Relaxed structures from a DFT study of interstitial Al in SiC (P63mc)

They can include metastable forms and reference structures, such as a clean host or a free molecule. Learned potentials proposed many of the starting structures, and made any amorphous part.

A periodic cell (AlC92Si92, charge +1), relaxed in r2SCAN:
185
Lattice="1.5389 7.9964 10.0772 10.7724 7.9964 0 -9.2335 10.6619 0" pbc="T T T"
Si -0.002 0.027 0.027
Si -1.541 2.672 0.001
Si -3.076 5.331 0.004
Si 0.002 5.332 0.011
Si -1.54 7.997 0.004
Si 4.614 8.004 0.002
Si -3.084 10.655 0.003
Si -0.004 10.662 0.004
Si 3.078 10.665 0.001
Si 6.156 10.666 0.008
Si -1.565 13.313 0.033
Si 1.537 13.319 0.025
Si 4.628 13.321 0.017
Si -0.031 16.011 0.012
Si 3.084 15.996 0.021
C 1.545 2.651 1.882
C 0.009 5.325 1.908
C 3.091 5.331 1.882
C -4.619 7.994 1.874
C -1.537 7.994 1.888
C 1.54 7.999 1.882
C 4.622 8.001 1.887
C 7.696 7.999 1.887
C -6.151 10.645 1.874
C -3.076 10.656 1.889
C 0.003 10.66 1.89
C 3.078 10.664 1.888
C 6.157 10.667 1.894
C 9.233 10.661 1.885
C -4.609 13.318 1.88
C -1.539 13.322 1.906
C 1.543 13.326 1.898
C 4.619 13.328 1.895
C 7.697 13.327 1.889
C -3.066 15.995 1.875
C 0.001 15.996 1.891
C 3.083 15.989 1.895
C 1.542 18.656 1.9
Si -1.538 4.439 2.52
Si 1.557 4.431 2.504
Si -3.081 7.109 2.518
Si 0.006 7.108 2.519
Si 3.083 7.117 2.494
Si 6.161 7.109 2.513
Si -4.61 9.762 2.517
Si -1.537 9.769 2.529
Si 1.542 9.772 2.521
Si 4.62 9.778 2.519
Si 7.695 9.774 2.52
Si 10.766 9.77 2.501
Si -6.136 12.417 2.489
Si -3.074 12.429 2.525
Si 0.004 12.432 2.529
Si 3.082 12.436 2.529
Si 6.159 12.441 2.534
Si -4.59 15.097 2.487
Si -1.534 15.105 2.521
Si 1.541 15.105 2.524
Si 4.624 15.102 2.527
Si -0.004 17.772 2.522
Si 3.084 17.766 2.522
C 1.762 4.313 4.333
C 3.096 7.119 4.393
C 0.01 7.182 4.393
C -4.601 9.754 4.413
C -1.544 9.781 4.419
C 1.547 9.77 4.418
C 4.62 9.777 4.413
C 7.7 9.771 4.418
C -6.088 12.361 4.386
C -3.063 12.434 4.417
C 0.008 12.434 4.418
C 3.074 12.439 4.419
C 6.139 12.443 4.423
C 9.172 12.392 4.395
C -4.515 15.085 4.384
C -1.506 15.1 4.413
C 1.546 15.103 4.415
C 4.613 15.102 4.419
C 7.667 15.114 4.399
C -3.069 17.769 4.41
C 0.002 17.766 4.415
C 3.084 17.762 4.416
C 1.538 20.415 4.397
Si -5.996 16.013 4.882
Si 3.14 21.174 4.886
Si 1.544 7.996 5.034
Si 4.632 8.008 5.029
Si -3.071 10.658 5.039
Si -0.003 10.656 5.041
Si 3.079 10.665 5.04
Si 6.157 10.672 5.039
Si 9.235 10.657 5.037
Si -4.587 13.313 5.025
Si -1.524 13.323 5.04
Si 1.54 13.326 5.043
Si 4.61 13.326 5.044
Si -3.022 15.994 5.031
Si 0.016 15.99 5.041
Si 3.081 15.985 5.043
Si 6.153 15.985 5.04
Si 1.539 18.638 5.035
Si 4.643 18.612 5.035
Si -1.536 18.66 5.036
Si -1.567 7.993 5.07
Si 7.68 13.351 5.07
Si 10.156 13.682 5.249
Al -7.828 15.181 6.124
C 1.531 8.026 6.933
C 6.14 10.65 6.928
C -3.083 10.674 6.928
C 0.002 10.679 6.93
C 3.075 10.67 6.929
C -4.605 13.325 6.92
C -1.535 13.331 6.928
C 1.535 13.334 6.931
C 4.598 13.332 6.932
C -6.194 15.986 6.89
C -3.083 15.99 6.92
C -0.001 15.997 6.929
C 3.074 15.999 6.931
C 6.15 15.998 6.933
C -4.63 18.655 6.919
C -1.548 18.652 6.925
C 1.532 18.668 6.924
C 4.614 18.668 6.924
C -0.03 21.314 6.936
C 3.065 21.358 6.892
C 7.63 13.305 6.958
C 9.221 16.059 6.959
C 10.778 13.323 7.066
Si 9.165 14.256 7.473
Si -4.608 16.89 7.544
Si 3.071 19.533 7.549
Si -0.019 8.921 7.575
Si 3.08 8.907 7.562
Si 7.654 11.549 7.574
Si -1.541 11.556 7.562
Si 1.537 11.562 7.563
Si 4.612 11.556 7.558
Si -3.062 14.215 7.559
Si 0.002 14.22 7.565
Si 3.07 14.221 7.563
Si 6.127 14.219 7.574
Si -1.54 16.88 7.561
Si 1.537 16.883 7.562
Si 4.613 16.882 7.563
Si 7.681 16.904 7.576
Si -3.085 19.541 7.558
Si -0.019 19.531 7.566
Si 6.161 19.542 7.561
Si 4.688 22.172 7.621
Si -7.696 17.008 7.682
Si 1.428 22.149 7.684
C 9.219 14.228 9.425
C -4.629 16.874 9.431
C -3.082 19.541 9.45
C 3.074 19.559 9.441
C 3.077 8.886 9.452
C -1.541 11.553 9.455
C 1.54 11.553 9.459
C 4.616 11.553 9.453
C -3.08 14.214 9.45
C 0.002 14.217 9.46
C 3.075 14.219 9.458
C 6.147 14.225 9.461
C -1.543 16.879 9.452
C 1.537 16.887 9.453
C 4.612 16.889 9.453
C 7.686 16.892 9.465
C 10.774 16.888 9.463
C -0.006 19.544 9.458
C 6.153 19.552 9.454
C -1.543 22.208 9.463
C 1.525 22.203 9.51
C 4.615 22.212 9.472
C 3.079 24.893 9.507
Si 3.08 10.664 10.073
Si 4.618 13.332 10.073
Si 7.696 13.338 10.064
Si -3.08 15.989 10.07
Si 3.076 15.997 10.075
Si 9.226 15.993 10.072
Si -4.62 18.654 10.067
Si -3.083 21.32 10.072

A periodic cell (AlC92Si92, charge +2, atomic moments summing to 0.2 μB), relaxed in r2SCAN:
185
Lattice="1.5389 7.9964 10.0772 10.7724 7.9964 0 -9.2335 10.6619 0" pbc="T T T"
Si 1.52 2.675 0.025
Si -0.005 5.339 0.002
Si 3.072 5.359 0.025
Si -4.617 7.996 0.004
Si -1.539 7.997 0.001
Si -6.163 10.648 0.027
Si -3.061 10.649 0.031
Si -4.611 13.335 0.025
Si -1.541 13.325 0.002
Si -0.01 15.989 0.002
Si 3.068 15.99 0.004
Si 1.51 18.645 0.03
C 1.537 2.665 1.897
C 0 5.333 1.888
C 3.075 5.33 1.898
C -4.618 7.999 1.889
C -1.539 7.999 1.888
C 1.533 7.996 1.882
C 4.615 7.993 1.897
C 7.697 7.992 1.881
C -6.157 10.659 1.9
C -3.076 10.66 1.905
C -0.005 10.664 1.884
C 3.076 10.662 1.898
C 6.158 10.665 1.896
C 9.238 10.665 1.883
C -4.617 13.326 1.898
C -1.542 13.326 1.887
C 1.534 13.329 1.882
C 4.616 13.334 1.881
C 7.699 13.334 1.882
C -3.079 15.984 1.883
C -0.003 15.989 1.889
C 3.077 15.992 1.889
C 1.534 18.653 1.904
Si -1.538 4.445 2.516
Si 1.532 4.441 2.527
Si -3.076 7.113 2.518
Si -0.006 7.108 2.52
Si 3.062 7.102 2.502
Si 6.169 7.094 2.494
Si -4.616 9.77 2.531
Si -1.538 9.771 2.528
Si 1.522 9.768 2.496
Si 4.62 9.772 2.481
Si 7.711 9.766 2.492
Si 10.771 9.77 2.525
Si -6.157 12.436 2.531
Si -3.074 12.438 2.531
Si -0.002 12.44 2.517
Si 3.075 12.456 2.494
Si 6.16 12.459 2.492
Si -4.616 15.102 2.526
Si -1.537 15.099 2.52
Si 1.537 15.105 2.518
Si 4.617 15.11 2.519
Si -0.001 17.761 2.523
Si 3.076 17.764 2.529
C 1.534 4.432 4.418
C 0.001 7.104 4.416
C 3.048 7.076 4.396
C -4.615 9.774 4.421
C -1.542 9.771 4.42
C 1.506 9.756 4.396
C 4.627 9.763 4.411
C 7.735 9.755 4.39
C -6.153 12.436 4.42
C -3.075 12.437 4.42
C 0.004 12.436 4.413
C 9.235 12.436 4.412
C 3.075 12.475 4.394
C 6.167 12.478 4.392
C -4.616 15.099 4.418
C -1.531 15.094 4.414
C 1.541 15.109 4.413
C 4.621 15.106 4.416
C 7.699 15.113 4.413
C -3.044 17.737 4.391
C 0.004 17.765 4.415
C 3.082 17.768 4.418
C 1.547 20.429 4.415
Si 4.619 7.826 4.927
Si 2.941 10.74 4.932
Si 6.299 10.743 4.927
Si -0.001 5.327 5.04
Si -1.538 7.998 5.041
Si 1.527 7.983 5.038
Si -3.08 10.663 5.044
Si -0.023 10.666 5.04
Si 9.26 10.664 5.038
Si -4.615 13.32 5.043
Si -1.537 13.322 5.04
Si 1.523 13.346 5.038
Si 4.621 13.343 5.036
Si 7.714 13.349 5.037
Si -6.165 15.962 5.043
Si -3.066 15.962 5.039
Si 0.003 15.989 5.039
Si 3.079 15.996 5.04
Si 6.159 15.998 5.041
Si -1.522 18.645 5.033
Si 1.544 18.653 5.041
Si 4.619 18.657 5.044
Si 3.081 21.316 5.043
Al 4.615 9.771 6.299
C 1.502 7.97 6.928
C -3.075 10.665 6.931
C 0.002 10.656 6.927
C 3.072 10.666 6.929
C 6.162 10.666 6.924
C -4.617 13.327 6.929
C -1.535 13.327 6.927
C 1.549 13.331 6.926
C 7.689 13.333 6.926
C 10.761 13.316 6.927
C 4.621 13.374 6.928
C -6.165 15.989 6.929
C -3.074 15.993 6.925
C 0.008 15.986 6.925
C 3.08 16.004 6.928
C 6.159 16.007 6.929
C 9.225 15.991 6.928
C -4.62 18.646 6.923
C -1.509 18.637 6.923
C 1.545 18.657 6.927
C 4.62 18.661 6.931
C -0.004 21.314 6.924
C 3.073 21.32 6.929
Si -0.028 8.883 7.567
Si -1.544 11.554 7.561
Si 1.505 11.571 7.565
Si 7.727 11.571 7.563
Si -3.078 14.209 7.559
Si -0.001 14.216 7.561
Si 3.067 14.245 7.567
Si 6.169 14.249 7.567
Si 9.232 14.218 7.561
Si -4.62 16.837 7.563
Si -7.716 16.853 7.566
Si -1.525 16.857 7.565
Si 1.54 16.884 7.56
Si 4.617 16.89 7.562
Si 7.694 16.89 7.561
Si 0.024 19.544 7.565
Si 3.081 19.545 7.561
Si 6.156 19.549 7.56
Si 1.536 22.207 7.561
Si 4.612 22.203 7.56
Si 2.942 8.814 7.672
Si 4.613 11.703 7.67
Si -2.952 19.474 7.674
C 1.535 11.554 9.449
C -3.081 14.221 9.449
C -4.624 16.886 9.447
C -1.55 22.213 9.447
C 3.059 8.882 9.499
C -1.541 11.555 9.454
C 4.609 11.567 9.497
C -0.002 14.219 9.451
C 3.073 14.223 9.457
C 6.151 14.224 9.46
C 9.227 14.216 9.452
C -1.543 16.882 9.455
C 1.533 16.886 9.452
C 4.614 16.887 9.458
C 7.692 16.888 9.456
C 10.766 16.882 9.456
C -3.077 19.544 9.499
C -0.006 19.546 9.456
C 3.076 19.549 9.456
C 6.155 19.552 9.456
C 1.53 22.211 9.452
C 4.612 22.215 9.451
C 3.068 24.876 9.457
Si -0.007 10.664 10.076
Si -1.54 13.334 10.073
Si 7.691 13.331 10.075
Si 3.071 16.002 10.07
Si 6.154 16.003 10.073
Si 9.227 15.992 10.071
Si 1.538 18.66 10.074
Si 4.616 18.664 10.072
Si 7.693 18.665 10.071
Si 3.072 21.327 10.072
Si 6.153 21.33 10.069

A periodic cell (AlC48Si48, charge +1), relaxed in r2SCAN:
97
Lattice="0 0 10.0772 9.2335 5.3309 0 0 10.6619 0" pbc="T T T"
Si 1.516 2.682 0.018
Si 4.608 2.691 0.032
Si 0.013 5.33 0.017
Si 3.059 5.309 0.017
Si 6.156 5.308 0.017
Si 9.203 5.332 0.016
Si 1.504 7.979 0.028
Si 7.71 7.98 0.032
Si 7.698 13.344 0.016
Si 4.608 7.838 0.125
Si 2.935 10.737 0.126
Si 6.28 10.739 0.129
C 1.528 2.667 1.9
C 4.608 2.67 1.905
C 3.066 5.325 1.9
C 6.149 5.326 1.9
C 9.22 5.327 1.9
C 1.522 7.99 1.902
C 4.606 7.976 1.945
C 7.692 7.991 1.905
C 3.054 10.667 1.946
C 6.16 10.668 1.95
C 9.227 10.658 1.899
C 7.687 13.329 1.898
Si 1.528 4.439 2.542
Si 4.607 4.45 2.539
Si 7.684 4.44 2.542
Si 9.232 7.099 2.54
Si 9.214 12.431 2.536
Si 3.065 1.801 2.55
Si 3.043 7.089 2.55
Si 6.167 7.089 2.551
Si 1.503 9.758 2.551
Si 4.604 9.769 2.55
Si 7.708 9.759 2.552
Si 6.148 12.464 2.552
C 0.004 1.767 4.425
C 3.073 1.792 4.422
C 1.529 4.439 4.43
C 7.684 4.441 4.43
C 4.606 4.456 4.425
C 3.05 7.101 4.422
C 6.163 7.101 4.422
C 1.516 9.758 4.421
C 4.603 9.769 4.426
C 7.697 9.758 4.425
C 9.209 12.428 4.421
C 6.142 12.454 4.424
Si 4.605 2.684 5.033
Si 1.51 7.983 5.029
Si 4.608 7.966 5.022
Si 7.702 7.981 5.032
Si 3.043 10.676 5.022
Si 6.165 10.67 5.019
Si 1.532 2.662 5.058
Si 3.067 5.331 5.058
Si 6.147 5.331 5.057
Si 9.226 5.327 5.057
Si 9.226 10.656 5.054
Si 7.684 13.329 5.054
C 1.524 2.675 6.943
C 4.601 2.702 6.922
C 3.056 5.323 6.944
C 6.154 5.32 6.943
C 9.214 5.322 6.943
C 4.604 7.932 6.888
C 1.495 7.974 6.914
C 7.717 7.967 6.922
C 3.014 10.686 6.89
C 6.197 10.691 6.879
C 9.228 10.653 6.942
C 7.682 13.333 6.941
Si 3.025 8.857 7.443
Si 6.184 8.861 7.43
Si 4.612 11.589 7.431
Si 1.506 0.898 7.534
Si 4.604 6.191 7.534
Si 7.703 11.559 7.538
Si 3.054 3.559 7.565
Si 6.155 3.556 7.567
Si 1.529 6.204 7.564
Si 7.688 6.199 7.565
Si 9.232 8.887 7.568
Si 9.213 14.22 7.563
Al 4.609 9.771 8.845
C 1.487 0.914 9.456
C 3.066 3.539 9.464
C 1.542 6.221 9.461
C 4.61 6.167 9.455
C 7.673 6.221 9.464
C 0.002 8.892 9.461
C 3.057 8.875 9.485
C 6.159 8.879 9.489
C 9.215 8.892 9.464
C 4.615 11.56 9.491
C 7.728 11.572 9.456
C 6.149 14.201 9.463

A periodic cell (AlC48Si48, charge +2, atomic moments summing to 0.4 μB), relaxed in r2SCAN:
97
Lattice="0 0 10.0772 9.2335 5.3309 0 0 10.6619 0" pbc="T T T"
C 1.549 2.668 1.845
C 3.134 5.373 1.824
C 7.682 7.999 1.844
C 0 10.599 1.824
C 6.09 10.709 1.825
C 9.232 10.686 1.844
C 4.614 2.684 1.854
C 6.163 5.339 1.855
C 1.543 8.001 1.854
C 4.619 8.015 1.854
C 3.07 10.668 1.854
C 7.687 13.332 1.854
Si 1.638 4.513 2.358
Si 9.228 6.995 2.352
Si 7.588 9.843 2.35
Si 4.637 4.447 2.483
Si 7.676 4.432 2.483
Si 3.083 7.139 2.481
Si 6.138 7.11 2.474
Si 1.552 9.763 2.482
Si 4.59 9.78 2.483
Si 3.091 12.44 2.472
Si 6.143 12.471 2.482
Si 9.23 12.465 2.472
Al 9.228 8.892 3.642
C 4.606 4.445 4.375
C 1.536 4.453 4.385
C 7.688 4.462 4.376
C 3.066 7.115 4.376
C 6.122 7.1 4.378
C 9.23 7.118 4.386
C 1.541 9.794 4.375
C 4.621 9.775 4.377
C 7.692 9.783 4.384
C 3.107 12.431 4.378
C 6.164 12.447 4.376
C 9.231 12.485 4.377
Si 6.143 5.327 5.012
Si 3.101 5.355 5.019
Si 1.545 8.024 5.012
Si 4.597 8.005 5.012
Si 3.087 10.658 5.012
Si 6.128 10.687 5.018
Si 4.633 13.336 5.011
Si 7.685 13.354 5.012
Si 9.232 15.973 5.018
Si 1.651 2.611 5.107
Si 7.579 7.941 5.107
Si 9.232 10.802 5.105
C 1.547 2.671 6.932
C 4.619 2.678 6.891
C 3.076 5.341 6.893
C 6.153 5.338 6.892
C 9.232 5.341 6.893
C 1.54 8.009 6.891
C 4.612 8.008 6.892
C 7.683 8.001 6.932
C 3.078 10.669 6.892
C 6.154 10.672 6.893
C 9.232 10.684 6.931
C 7.691 13.34 6.892
Si 3.098 3.572 7.539
Si 6.155 3.565 7.532
Si 1.554 6.244 7.539
Si 4.624 6.235 7.524
Si 7.69 6.209 7.54
Si 0 8.887 7.523
Si 3.077 8.896 7.532
Si 6.135 8.903 7.54
Si 9.232 8.896 7.537
Si 1.542 11.54 7.538
Si 4.609 11.566 7.524
Si 7.677 11.575 7.538
C 1.534 0.89 9.419
C 0 3.565 9.421
C 3.083 3.573 9.42
C 6.156 3.565 9.422
C 1.549 6.231 9.42
C 4.631 6.238 9.411
C 7.7 6.221 9.422
C 0.001 8.88 9.41
C 3.078 8.896 9.422
C 6.149 8.905 9.423
C 4.603 11.57 9.411
C 7.683 11.562 9.42
Si 1.548 2.669 10.019
Si 4.615 2.679 10.042
Si 6.157 5.34 10.043
Si 3.099 5.353 10.012
Si 1.541 8.005 10.041
Si 4.615 8.009 10.043
Si 7.683 8.002 10.021
Si 0 10.645 10.011
Si 3.074 10.671 10.042
Si 6.131 10.686 10.012
Si 9.231 10.684 10.019
Si 7.691 13.336 10.042

A periodic cell (AlC48Si48, charge +2, atomic moments summing to 0.2 μB), relaxed in r2SCAN:
97
Lattice="0 0 10.0772 9.2335 5.3309 0 0 10.6619 0" pbc="T T T"
Si 1.551 2.638 0.023
Si 3.101 5.325 0.025
Si 6.168 5.314 0.006
Si 1.549 8.015 0.029
Si 4.625 7.987 0.007
Si 7.679 7.968 0.027
Si 0.006 10.649 0.006
Si 3.093 10.648 0.007
Si 6.164 10.644 0.006
Si 9.232 10.657 0.025
Si 4.654 13.298 0.028
Si 7.707 13.319 0.007
C 1.546 2.645 1.909
C 0.003 5.317 1.912
C 3.087 5.316 1.913
C 6.164 5.316 1.89
C 1.545 7.992 1.902
C 4.624 7.981 1.891
C 7.691 7.975 1.9
C 0.005 10.644 1.89
C 3.084 10.643 1.891
C 6.159 10.647 1.89
C 4.632 13.305 1.902
C 7.699 13.313 1.891
Si 1.543 4.425 2.498
Si 4.641 4.418 2.509
Si 0.002 7.113 2.509
Si 3.085 7.112 2.51
Si 6.153 7.087 2.527
Si 9.223 7.079 2.506
Si 7.679 9.749 2.508
Si 1.543 9.766 2.53
Si 4.621 9.756 2.522
Si 3.099 12.409 2.509
Si 6.168 12.418 2.528
Si 7.699 15.088 2.522
C 1.537 4.422 4.42
C 4.657 4.412 4.405
C 3.088 7.128 4.406
C 6.157 7.09 4.421
C 9.207 7.065 4.401
C 7.66 9.745 4.401
C 1.542 9.76 4.424
C 4.621 9.754 4.417
C 3.112 12.392 4.403
C 6.162 12.42 4.423
C 9.226 12.464 4.404
C 7.696 15.09 4.418
Si 1.545 2.488 4.936
Si 3.217 5.391 4.939
Si 9.098 10.729 4.938
Si 6.181 5.321 5.048
Si 1.542 7.994 5.046
Si 4.637 7.995 5.048
Si 7.687 7.974 5.043
Si 3.091 10.622 5.049
Si 6.138 10.649 5.048
Si 4.632 13.302 5.045
Si 7.682 13.33 5.049
Si 9.231 15.955 5.049
Al 1.541 4.427 6.306
C 1.544 2.64 6.933
C 3.082 5.314 6.937
C 6.151 5.304 6.932
C 1.539 8.027 6.933
C 4.608 7.978 6.933
C 7.664 7.959 6.93
C 6.167 10.633 6.931
C 9.229 10.65 6.935
C 3.089 10.652 6.933
C 4.659 13.284 6.932
C 7.707 13.314 6.933
C 9.23 15.988 6.932
Si 4.647 6.218 7.572
Si 7.688 6.187 7.57
Si 3.093 8.888 7.572
Si 6.142 8.867 7.57
Si 1.546 11.502 7.571
Si 4.638 11.513 7.57
Si 7.674 11.551 7.572
Si 6.181 14.199 7.572
Si 9.228 14.223 7.572
Si 3.218 3.461 7.673
Si 1.545 6.36 7.675
Si 9.113 8.795 7.673
C 0.003 3.536 9.503
C 3.103 3.535 9.504
C 1.552 6.222 9.505
C 4.626 6.206 9.457
C 7.703 6.206 9.459
C 0.012 8.877 9.46
C 3.089 8.876 9.461
C 6.165 8.87 9.459
C 1.552 11.541 9.456
C 4.632 11.536 9.459
C 7.71 11.537 9.457
C 6.17 14.201 9.46

A periodic cell (AlC48Si48, charge +3), relaxed in HSE06:
97
Lattice="0 0 10.0772 9.2335 5.3309 0 0 10.6619 0" pbc="T T T"
Al 1.538 0.888 1.247
C 1.539 2.664 1.877
C 4.653 2.686 1.874
C 3.084 5.319 1.873
C 6.164 5.343 1.873
C 9.232 5.33 1.877
C 1.538 7.955 1.875
C 4.602 7.998 1.873
C 7.659 8.016 1.875
C 9.228 10.648 1.873
C 3.077 10.663 1.877
C 6.149 10.673 1.873
C 7.708 13.328 1.874
Si 7.663 4.425 2.522
Si 1.539 4.475 2.521
Si 4.63 4.46 2.519
Si 3.085 7.086 2.518
Si 6.131 7.111 2.519
Si 4.645 9.757 2.521
Si 7.679 9.791 2.518
Si 6.177 12.442 2.519
Si 9.224 12.415 2.519
Si 3.212 1.855 2.626
Si 9.098 7.184 2.626
Si 1.536 9.618 2.626
C 1.539 4.438 4.401
C 4.62 4.444 4.404
C 7.697 4.444 4.402
C 0.001 7.104 4.404
C 3.076 7.105 4.403
C 6.152 7.111 4.404
C 4.613 9.776 4.401
C 7.691 9.774 4.403
C 6.158 12.441 4.403
C 3.089 1.783 4.452
C 9.222 7.113 4.452
C 1.538 9.761 4.452
Si 1.54 2.681 5.049
Si 3.083 5.332 5.028
Si 6.153 5.336 5.029
Si 9.219 5.322 5.05
Si 4.614 7.993 5.029
Si 3.092 10.654 5.049
Si 6.159 10.666 5.028
Si 9.229 10.661 5.029
Si 7.698 13.322 5.029
Si 4.646 2.682 5.052
Si 1.539 7.964 5.053
Si 7.667 8.012 5.052
C 1.54 2.669 6.934
C 4.627 2.671 6.923
C 0 5.333 6.911
C 3.079 5.333 6.91
C 6.153 5.33 6.911
C 1.54 7.984 6.924
C 4.619 7.995 6.911
C 7.685 8.003 6.924
C 3.082 10.66 6.934
C 6.159 10.662 6.91
C 7.693 13.325 6.911
C 9.23 15.989 6.935
Si 1.54 0.888 7.51
Si 3.096 3.568 7.525
Si 6.165 3.559 7.545
Si 1.54 6.209 7.546
Si 4.618 6.22 7.538
Si 7.675 6.227 7.524
Si 3.083 8.863 7.525
Si 6.148 8.891 7.546
Si 9.218 8.899 7.525
Si 4.639 11.559 7.525
Si 7.696 11.55 7.539
Si 9.231 14.193 7.526
C 1.54 0.889 9.44
C 3.11 3.582 9.424
C 6.161 3.556 9.443
C 1.541 6.216 9.444
C 4.62 6.22 9.436
C 7.659 6.233 9.423
C 3.087 8.848 9.424
C 6.154 8.887 9.443
C 9.207 8.911 9.424
C 4.657 11.563 9.424
C 7.697 11.552 9.437
C 9.227 14.178 9.425
Si 1.541 2.821 9.941
Si 9.097 5.252 9.943
Si 3.213 10.586 9.941
Si 4.631 2.673 10.06
Si 6.133 5.326 10.063
Si 3.087 5.356 10.063
Si 1.54 7.981 10.06
Si 4.633 7.978 10.063
Si 7.682 8.004 10.06
Si 6.182 10.657 10.063
Si 9.226 10.685 10.063
Si 7.678 13.309 10.064

A periodic cell (AlC48Si48, charge +2, net moment 1 μB), relaxed in HSE06:
97
Lattice="0 0 10.0772 9.2335 5.3309 0 0 10.6619 0" pbc="T T T"
Si 1.55 2.656 0.006
Si 4.627 2.683 0.029
Si 0.012 5.314 0.005
Si 3.083 5.318 0.005
Si 6.17 5.317 0.006
Si 1.524 7.968 0.027
Si 4.628 7.968 0.023
Si 7.731 7.967 0.028
Si 0.008 10.644 0.005
Si 3.076 10.657 0.025
Si 6.179 10.656 0.025
Si 7.703 13.317 0.006
C 1.543 2.651 1.89
C 0.009 5.316 1.889
C 3.083 5.313 1.89
C 6.162 5.312 1.89
C 1.535 7.975 1.9
C 4.624 7.977 1.911
C 7.71 7.974 1.902
C 0.004 10.647 1.889
C 3.081 10.649 1.913
C 6.165 10.648 1.914
C 4.623 13.323 1.902
C 7.702 13.312 1.89
Si 0.013 1.756 2.529
Si 3.079 1.782 2.51
Si 1.543 4.426 2.522
Si 4.621 4.435 2.53
Si 3.067 7.079 2.506
Si 6.177 7.077 2.509
Si 1.524 9.75 2.508
Si 7.719 9.749 2.509
Si 4.621 9.756 2.499
Si 6.163 12.443 2.51
Si 9.23 12.418 2.527
Si 7.699 15.087 2.522
C 0.006 1.758 4.423
C 3.071 1.803 4.404
C 1.541 4.428 4.418
C 4.62 4.429 4.425
C 0.002 7.09 4.421
C 3.052 7.065 4.401
C 6.19 7.06 4.404
C 1.505 9.746 4.401
C 7.735 9.742 4.405
C 4.616 9.753 4.422
C 6.166 12.46 4.406
C 7.699 15.085 4.417
Si 4.623 7.82 4.936
Si 2.943 10.729 4.937
Si 6.295 10.722 4.939
Si 1.526 2.669 5.048
Si 0.026 5.321 5.047
Si 3.075 5.294 5.048
Si 6.169 5.29 5.048
Si 1.532 7.975 5.043
Si 7.71 7.971 5.045
Si 4.619 13.324 5.046
Si 7.715 13.326 5.048
Si 9.216 15.981 5.047
Al 4.62 9.758 6.306
C 1.552 2.651 6.933
C 4.617 2.696 6.933
C 3.075 5.327 6.932
C 6.167 5.322 6.933
C 1.508 7.959 6.93
C 4.621 7.973 6.934
C 7.737 7.952 6.933
C 0.013 10.632 6.931
C 3.076 10.648 6.936
C 6.159 10.644 6.937
C 9.228 10.635 6.932
C 7.685 13.308 6.933
Si 1.519 0.889 7.571
Si 0.026 3.536 7.572
Si 3.072 3.561 7.571
Si 1.532 6.187 7.569
Si 4.624 6.172 7.57
Si 7.716 6.181 7.57
Si 7.724 11.548 7.572
Si 6.17 14.219 7.572
Si 9.219 14.197 7.57
Si 2.957 8.794 7.674
Si 6.296 8.792 7.673
Si 4.623 11.691 7.675
C 0.013 3.539 9.46
C 3.089 3.545 9.46
C 1.547 6.206 9.459
C 4.629 6.21 9.456
C 7.709 6.204 9.459
C 0.01 8.869 9.459
C 3.081 8.867 9.505
C 6.18 8.866 9.505
C 1.554 11.536 9.457
C 7.703 11.536 9.457
C 4.629 11.552 9.506
C 6.167 14.206 9.461

A periodic cell (AlC48Si48, charge +1), relaxed in HSE06:
97
Lattice="0 0 10.0772 9.2335 5.3309 0 0 10.6619 0" pbc="T T T"
Si 1.536 2.656 0.001
Si 3.084 5.34 0.001
Si 1.531 8.03 0.011
Si 7.661 7.985 0.009
Si 9.201 10.681 0.008
C 0.001 0 1.863
C 1.542 2.652 1.874
C 0 5.332 1.897
C 3.088 5.332 1.875
C 6.159 5.335 1.86
C 1.536 8.006 1.88
C 4.616 7.995 1.862
C 7.683 7.992 1.878
C 3.074 10.653 1.86
C 6.154 10.661 1.868
C 4.62 13.324 1.863
C 7.692 13.329 1.868
Si 1.548 4.434 2.491
Si 4.639 4.433 2.479
Si 3.078 7.12 2.483
Si 6.148 7.104 2.504
Si 9.22 7.099 2.483
Si 1.536 9.777 2.506
Si 4.617 9.771 2.5
Si 7.687 9.77 2.504
Si 3.096 12.419 2.479
Si 6.157 12.436 2.501
Si 9.229 12.447 2.503
Si 7.695 15.103 2.5
C 1.742 4.318 4.325
C 4.711 4.426 4.372
C 7.702 4.458 4.392
C 3.089 7.119 4.378
C 6.162 7.108 4.399
C 9.23 7.089 4.377
C 0.006 7.185 4.375
C 7.636 9.729 4.378
C 1.543 9.765 4.401
C 4.615 9.757 4.391
C 3.141 12.361 4.372
C 6.145 12.447 4.385
Si 1.598 2.512 4.872
Si 3.235 5.356 4.871
Si 6.199 5.341 5.017
Si 1.541 7.994 5.018
Si 4.633 8.005 5.014
Si 7.698 7.993 5.016
Si 0.001 10.644 5.014
Si 3.096 10.616 5.016
Si 6.142 10.68 5.049
Si 4.633 13.317 5.006
Si 7.673 13.335 5.047
Si 8.626 11.016 5.224
Al 1.407 4.519 6.118
C 1.516 2.703 6.874
C 3.033 5.332 6.873
C 6.125 5.338 6.905
C 9.216 5.357 6.902
C 1.52 8.03 6.918
C 4.585 8.001 6.902
C 7.657 7.993 6.915
C 6.097 10.64 6.936
C 3.059 10.681 6.904
C 4.623 13.323 6.905
C 7.68 13.389 6.934
C 9.229 10.656 7.044
Si 1.519 0.886 7.526
Si 4.609 6.239 7.527
Si 7.668 6.213 7.546
Si 3.068 8.911 7.547
Si 7.628 11.588 7.475
Si 3.143 3.518 7.6
Si 6.153 3.576 7.558
Si 6.114 8.889 7.556
Si 4.601 11.54 7.555
Si 9.207 14.254 7.556
Si 1.538 6.35 7.67
Si 9.117 8.821 7.672
C 1.53 0.902 9.417
C 6.14 3.562 9.442
C 4.602 6.222 9.418
C 7.684 6.221 9.434
C 3.068 8.894 9.435
C 6.145 8.885 9.442
C 4.604 11.56 9.44
C 7.678 11.562 9.421
C 9.229 14.226 9.442
C 3.069 3.561 9.45
C 1.536 6.238 9.497
C 9.217 8.878 9.5
Si 6.147 5.333 10.056
Si 9.224 5.335 10.057
Si 4.605 8.003 10.056
Si 3.071 10.669 10.055
Si 6.15 10.671 10.057
Si 4.619 13.325 10.069
Si 7.684 13.329 10.058
